Relaxed structures: P63mc GaN(10-10) on P42/mnm MgSb2O6(001)

4 cells of GaN(10-10) on 3 of MgSb2O6(001), with [1-210] along [110]; the film is strained by +3.3% and −4.8% in the plane and +0.2% along its normal. The learned potential PET-MAD placed the film on the substrate, for up to three pairs of terminations. DFT then relaxed up to 6 Å on each side of the interface, with the rest of the substrate held and the rest of the film rigid, and the same atoms of each slab alone.

The interface (56 Ga, 12 Mg, 56 N, 72 O and 24 Sb atoms), relaxed in r2SCAN+rVV10:
220
Lattice="4.6503 4.6503 0 -9.3006 4.6503 0 0 0 50.4" pbc="T T F"
O -5.927 3.37 6.783
O -1.277 3.37 6.783
O -8.02 5.928 6.786
O -3.37 5.928 6.786
O 1.28 5.928 6.786
O -5.927 8.02 6.783
Sb 0 0 7.222
Sb -4.65 4.65 7.222
Sb 0 4.65 7.222
Mg -2.326 2.324 8.397
Mg 2.325 2.324 8.397
Mg -2.326 6.974 8.397
O -0.915 0.913 8.698
O -3.736 3.735 8.698
O 0.914 3.735 8.698
O -5.565 5.564 8.698
O -0.915 5.564 8.698
O -3.736 8.385 8.698
O 1.405 1.403 10.195
O -6.056 3.246 10.194
O -1.405 3.246 10.194
O 3.245 3.246 10.194
Sb -4.649 4.649 10.234
Sb 0.001 4.649 10.234
O -3.246 6.054 10.195
O 1.405 6.054 10.195
Sb -4.649 9.299 10.234
O -0.921 0.924 11.699
Sb -2.325 2.325 11.693
Sb 2.326 2.325 11.693
O -3.727 3.727 11.7
O 0.923 3.727 11.7
O -5.572 5.574 11.699
O -0.921 5.574 11.699
Sb -2.325 6.975 11.693
O -3.727 8.378 11.7
Mg 0 0 13.262
O 1.437 1.437 13.262
O -6.087 3.213 13.262
O -1.437 3.213 13.262
O 3.213 3.213 13.262
Mg -4.65 4.65 13.262
Mg 0 4.65 13.262
O -3.213 6.087 13.262
O 1.437 6.087 13.262
O -0.921 0.921 14.848
Sb -2.325 2.325 14.813
Sb 2.325 2.325 14.813
O -3.729 3.729 14.848
O 0.921 3.729 14.848
O -5.571 5.571 14.848
O -0.921 5.571 14.848
Sb -2.325 6.975 14.813
O -3.729 8.38 14.848
Sb 0 0 16.339
O 1.404 1.404 16.304
O -6.055 3.246 16.304
O -1.404 3.246 16.304
O 3.246 3.246 16.304
Sb -4.65 4.65 16.339
Sb 0 4.65 16.339
O -3.246 6.055 16.304
O 1.404 6.055 16.304
O -0.888 0.888 17.889
Mg -2.325 2.325 17.889
Mg 2.325 2.325 17.889
O -3.762 3.762 17.889
O 0.888 3.762 17.889
O -5.539 5.539 17.889
O -0.888 5.539 17.889
Mg -2.325 6.975 17.889
O -3.762 8.412 17.889
O 1.352 1.418 19.447
Sb -4.681 4.624 19.436
Sb 4.626 4.628 19.444
Sb 0.024 4.667 19.449
O -3.255 6.018 19.436
O -6.035 3.195 19.456
O -1.371 3.254 19.484
O 3.206 3.258 19.475
O 1.416 6.088 19.527
O -3.647 3.762 20.946
O -5.537 5.562 20.904
O -0.922 5.566 20.94
Sb -2.389 6.931 20.93
O -3.704 8.427 20.904
O -0.927 0.977 20.967
Sb -2.275 2.381 20.989
O 0.939 3.775 20.968
Sb -7.022 6.915 20.964
O -6.019 3.231 22.28
O -5.949 7.846 22.304
Mg 0.072 4.784 22.535
O -7.762 6.08 22.537
Mg -0.055 0.2 22.591
O -1.352 3.362 22.599
Mg -4.476 4.578 22.561
O -3.249 6.237 22.57
O 1.483 6.221 22.686
Sb -2.433 7.783 23.935
O -5.932 4.903 23.96
Sb -6.037 6.842 23.994
O -4.344 8.116 24.07
Sb -2.193 2.521 24.159
O -0.81 1.15 24.257
O -3.504 3.939 24.352
O 1.864 3.308 24.55
O -1.25 6.438 24.585
N -5.234 6.205 26.013
Ga -0.411 1.209 26.133
Ga -3.93 4.728 26.052
N -2.715 8.303 26.119
N -1.779 2.597 26.187
Ga 1.805 3.673 26.34
N 0.515 5.01 26.356
Ga -1.399 6.883 26.39
N 1.136 1.95 27.033
Ga -6.736 5.292 26.962
Ga -4.379 7.666 26.963
N -4.602 3.241 27.115
Ga -0.998 4.162 27.09
N 3.511 4.336 27.051
N -2.427 5.43 27.098
Ga -3.31 1.835 27.165
Ga 0.762 2.362 28.913
N -0.597 3.725 28.945
Ga 3.124 4.717 28.926
N -6.397 4.946 28.878
Ga -2.757 5.877 28.939
N -4.077 7.265 28.881
Ga -5.043 3.593 28.951
N 1.77 6.083 28.991
N 0.006 0.834 29.829
N 2.308 3.173 29.798
Ga -7.931 4.14 29.805
N -3.498 4.337 29.843
Ga 0.192 5.29 29.82
Ga -5.621 6.482 29.803
N -1.174 6.659 29.797
Ga -2.133 2.984 29.85
Ga -0.39 1.234 31.674
N -1.749 2.596 31.684
Ga 1.935 3.559 31.674
Ga -3.877 4.721 31.674
N 0.576 4.921 31.684
N -5.236 6.083 31.684
Ga -1.552 7.047 31.674
N -2.911 8.409 31.684
Ga -3.295 1.816 32.583
N 1.157 2.013 32.574
N -4.656 3.176 32.574
Ga -0.97 4.141 32.583
N 3.482 4.338 32.574
Ga -6.783 5.304 32.583
N -2.331 5.501 32.574
Ga -4.458 7.629 32.583
Ga 0.773 2.396 34.437
Ga -5.04 3.559 34.437
N -0.586 3.758 34.447
Ga 3.098 4.721 34.437
N -6.399 4.921 34.447
Ga -2.715 5.884 34.437
N 1.739 6.083 34.447
N -4.074 7.246 34.447
N -0.006 0.851 35.336
Ga -2.133 2.978 35.346
N 2.319 3.176 35.336
Ga -7.945 4.141 35.346
N -3.493 4.338 35.336
Ga 0.192 5.304 35.346
Ga -5.62 6.466 35.346
N -1.168 6.663 35.336
Ga -0.39 1.234 37.2
N -1.749 2.596 37.209
Ga 1.935 3.559 37.2
Ga -3.877 4.721 37.2
N 0.576 4.921 37.209
N -5.236 6.083 37.209
Ga -1.552 7.047 37.2
N -2.911 8.409 37.209
Ga -3.295 1.816 38.109
N 1.157 2.013 38.099
N -4.656 3.176 38.099
Ga -0.97 4.141 38.109
N 3.482 4.338 38.099
Ga -6.783 5.304 38.109
N -2.331 5.501 38.099
Ga -4.458 7.629 38.109
Ga 0.782 2.389 39.971
Ga -5.031 3.551 39.971
N -0.581 3.751 39.97
Ga 3.107 4.714 39.971
N -6.394 4.914 39.97
Ga -2.705 5.877 39.971
N 1.744 6.076 39.97
N -4.069 7.239 39.97
Ga -2.143 2.989 40.817
Ga -7.956 4.151 40.817
Ga 0.182 5.314 40.817
Ga -5.631 6.477 40.817
N -0.009 0.855 40.86
N 2.316 3.18 40.86
N -3.497 4.343 40.86
N -1.172 6.668 40.86
N -1.734 2.579 42.724
N 0.592 4.904 42.724
N -5.221 6.067 42.724
N -2.896 8.392 42.724
Ga -0.379 1.226 42.797
Ga 1.946 3.552 42.797
Ga -3.866 4.714 42.797
Ga -1.541 7.039 42.797
Ga -3.397 1.918 43.354
Ga -1.072 4.243 43.354
Ga -6.885 5.406 43.354
Ga -4.559 7.731 43.354
N 1.147 2.024 43.609
N -4.666 3.187 43.609
N 3.472 4.349 43.609
N -2.34 5.512 43.609

The strained slab of P63mc GaN(10-10) alone (56 Ga and 56 N atoms), relaxed in r2SCAN+rVV10:
112
Lattice="4.6503 4.6503 0 -9.3006 4.6503 0 0 0 30.72" pbc="T T F"
N -1.769 2.594 6.653
N 0.556 4.919 6.653
N -5.257 6.081 6.653
N -2.931 8.407 6.653
Ga -0.498 1.323 6.879
Ga 1.827 3.648 6.879
Ga -3.986 4.81 6.879
Ga -1.661 7.135 6.879
Ga -3.296 1.795 7.451
N 1.162 1.987 7.526
N -4.651 3.15 7.526
Ga -0.971 4.12 7.451
N 3.487 4.312 7.526
Ga -6.783 5.283 7.451
N -2.325 5.475 7.526
Ga -4.458 7.608 7.451
Ga 0.75 2.399 9.428
Ga -5.063 3.562 9.428
N -0.602 3.752 9.396
Ga 3.075 4.725 9.428
N -6.415 4.914 9.396
Ga -2.738 5.887 9.428
N 1.723 6.077 9.396
N -4.089 7.239 9.396
N -0.013 0.837 10.281
Ga -2.138 2.963 10.279
N 2.312 3.162 10.281
Ga -7.951 4.125 10.279
N -3.5 4.325 10.281
Ga 0.187 5.288 10.279
Ga -5.625 6.45 10.279
N -1.175 6.65 10.281
Ga -0.402 1.225 12.143
Ga 1.923 3.55 12.143
Ga -3.89 4.713 12.143
Ga -1.565 7.038 12.143
N -1.761 2.587 12.153
N 0.564 4.912 12.153
N -5.249 6.075 12.153
N -2.924 8.4 12.153
N 1.145 2.005 13.043
N -4.668 3.167 13.043
N 3.47 4.33 13.043
N -2.343 5.492 13.043
Ga -3.308 1.807 13.052
Ga -0.983 4.133 13.052
Ga -6.795 5.295 13.052
Ga -4.47 7.62 13.052
Ga 0.76 2.388 14.906
Ga -5.053 3.55 14.906
N -0.599 3.75 14.916
Ga 3.085 4.713 14.906
N -6.412 4.912 14.916
Ga -2.727 5.876 14.906
N 1.726 6.075 14.916
N -4.086 7.238 14.916
N -0.018 0.842 15.805
Ga -2.145 2.97 15.815
N 2.307 3.167 15.805
Ga -7.958 4.133 15.815
N -3.506 4.33 15.805
Ga 0.18 5.295 15.815
Ga -5.633 6.458 15.815
N -1.181 6.655 15.805
Ga -0.402 1.225 17.669
N -1.761 2.587 17.678
Ga 1.923 3.55 17.669
Ga -3.89 4.713 17.669
N 0.564 4.912 17.678
N -5.249 6.075 17.678
Ga -1.565 7.038 17.669
N -2.924 8.4 17.678
Ga -3.308 1.807 18.578
N 1.145 2.005 18.568
N -4.668 3.167 18.568
Ga -0.983 4.133 18.578
N 3.47 4.33 18.568
Ga -6.795 5.295 18.578
N -2.343 5.492 18.568
Ga -4.47 7.62 18.578
Ga 0.77 2.381 20.44
Ga -5.043 3.543 20.44
N -0.594 3.743 20.439
Ga 3.095 4.706 20.44
N -6.406 4.905 20.439
Ga -2.718 5.868 20.44
N 1.732 6.068 20.439
N -4.081 7.23 20.439
N -0.022 0.847 21.329
Ga -2.156 2.98 21.287
N 2.303 3.172 21.329
Ga -7.969 4.143 21.287
N -3.509 4.334 21.329
Ga 0.169 5.306 21.287
Ga -5.643 6.468 21.287
N -1.184 6.66 21.329
N -1.746 2.571 23.193
N 0.579 4.896 23.193
N -5.234 6.058 23.193
N -2.909 8.383 23.193
Ga -0.391 1.218 23.266
Ga 1.934 3.543 23.266
Ga -3.879 4.706 23.266
Ga -1.554 7.031 23.266
Ga -3.409 1.909 23.823
Ga -1.084 4.235 23.823
Ga -6.897 5.397 23.823
Ga -4.572 7.722 23.823
N 1.135 2.016 24.078
N -4.678 3.178 24.078
N 3.46 4.341 24.078
N -2.353 5.504 24.078
